Relaxed structures: Si0.5Ge0.40625Sn0.09375/Si0.6875Ge0.3125 on Si0.75Ge0.25(001)

Each layer is strained to the substrate's lattice, and an alloy is one quasirandom cell.

Bulk Si0.5Ge0.40625Sn0.09375, strained in its (001) plane (Si0.5Ge0.40625Sn0.09375), relaxed in r2SCAN+rVV10:
{"group": "Pm", "cell": {"a": 7.758, "b": 7.758, "c": 11.424, "beta": 90.0}, "sites": [["Ge", "1a", 0.0061, 0, 0.0611], ["Ge", "1a", 0.5116, 0, 0.5588], ["Ge", "1a", 0.7605, 0, 0.1922], ["Ge", "1b", 0.2526, 0.5, 0.183], ["Ge", "1b", 0.7518, 0.5, 0.682], ["Ge", "2c", 0.0034, 0.2696, 0.4304], ["Ge", "2c", 0.4977, 0.256, 0.4362], ["Ge", "2c", 0.7498, 0.2614, 0.3086], ["Ge", "2c", 0.7499, 0.2524, 0.8141], ["Si", "1a", 0.2391, 0, 0.1975], ["Si", "1a", 0.7399, 0, 0.6952], ["Si", "1b", 0.0053, 0.5, 0.5642], ["Si", "1b", 0.2475, 0.5, 0.6875], ["Si", "1b", 0.4944, 0.5, 0.565], ["Si", "1b", 0.5046, 0.5, 0.0618], ["Si", "1b", 0.7487, 0.5, 0.1794], ["Si", "1b", 0.9963, 0.5, 0.0624], ["Si", "2c", 0.0008, 0.2563, 0.9402], ["Si", "2c", 0.2483, 0.2725, 0.8218], ["Si", "2c", 0.2505, 0.2527, 0.3099], ["Si", "2c", 0.4982, 0.2697, 0.9341], ["Sn", "1a", 0.2607, 0, 0.703], ["Sn", "1a", 0.494, 0, 0.0595], ["Sn", "1a", 0.9896, 0, 0.557]]}

A superlattice of the two layers (38 Ge, 54 Si and 4 Sn atoms), relaxed in r2SCAN:
96
Lattice="7.7584 0 0 0 7.7584 0 0 0 33.6286" pbc="T T T"
Si 0.011 3.883 0.715
Si 3.889 3.86 0.666
Ge 0.057 7.754 0.748
Sn 3.842 0.02 0.757
Si 5.806 3.88 2.011
Ge 1.976 3.872 2.112
Ge 5.918 7.752 2.244
Si 1.854 0 2.304
Ge 5.823 2.045 3.53
Ge 5.817 5.708 3.535
Si 1.944 1.964 3.573
Si 1.951 5.789 3.565
Ge 0.023 2.1 4.94
Ge 0.027 5.654 4.933
Ge 3.869 1.989 4.998
Ge 3.867 5.766 5.002
Ge 3.971 -0.001 6.398
Sn 7.674 7.754 6.378
Si 0.042 3.88 6.473
Si 3.837 3.877 6.471
Ge 5.829 3.879 7.807
Si 1.925 3.878 7.871
Si 5.735 7.756 7.962
Sn 2.023 7.757 8.051
Ge 5.81 1.961 9.315
Ge 5.809 5.794 9.317
Si 1.932 2.12 9.408
Si 1.932 5.636 9.409
Si 0.001 1.993 10.742
Si 3.866 2.107 10.702
Si 3.867 5.648 10.703
Si 0 5.763 10.744
Ge 0.042 0 12.102
Si 7.711 3.877 12.144
Sn 3.824 7.757 12.101
Si 3.918 3.878 12.196
Ge 1.918 3.879 13.537
Si 5.833 3.876 13.543
Ge 5.9 0.001 13.595
Si 1.839 7.756 13.656
Si 1.906 1.939 14.955
Ge 5.84 1.981 14.984
Si 1.903 5.817 14.959
Ge 5.843 5.776 14.974
Ge 3.838 5.797 16.349
Ge 0.038 1.963 16.42
Ge 3.831 1.96 16.359
Ge 0.03 5.794 16.424
Si 0.01 0.002 17.787
Si 0.038 3.876 17.826
Si 3.827 3.883 17.769
Ge 3.864 7.753 17.796
Si 5.849 0.004 19.132
Ge 5.799 3.873 19.127
Si 1.946 3.899 19.182
Si 1.903 7.738 19.172
Si 1.911 5.826 20.535
Ge 5.845 5.847 20.538
Ge 1.938 1.932 20.558
Ge 5.817 1.909 20.563
Si 0.023 5.804 21.931
Ge 3.852 5.864 21.927
Si 3.877 1.9 21.951
Si 0 1.956 21.951
Si 0.002 3.883 23.282
Ge 3.879 3.859 23.299
Ge 0.005 7.757 23.33
Si 3.875 0.023 23.351
Si 1.964 0.006 24.713
Si 5.796 0.002 24.71
Ge 1.908 3.878 24.713
Ge 5.852 3.882 24.71
Si 1.939 1.911 26.079
Si 5.822 1.915 26.083
Si 5.819 5.848 26.078
Si 1.943 5.851 26.073
Si 0.008 1.913 27.42
Si 3.875 1.956 27.423
Si 0.004 5.849 27.415
Si 3.879 5.806 27.417
Si 0.028 3.881 28.707
Si 0.007 0.002 28.805
Si 3.859 3.885 28.773
Ge 3.88 7.757 28.816
Si 1.909 3.903 30.102
Ge 5.858 3.879 30.101
Si 5.857 0.006 30.172
Si 1.909 7.742 30.186
Ge 1.914 1.973 31.524
Si 1.89 5.793 31.502
Ge 5.881 5.827 31.547
Ge 5.858 1.937 31.568
Si 3.873 2.034 32.873
Ge 3.843 5.726 32.852
Si 0.024 1.964 32.993
Si 0.048 5.795 32.97
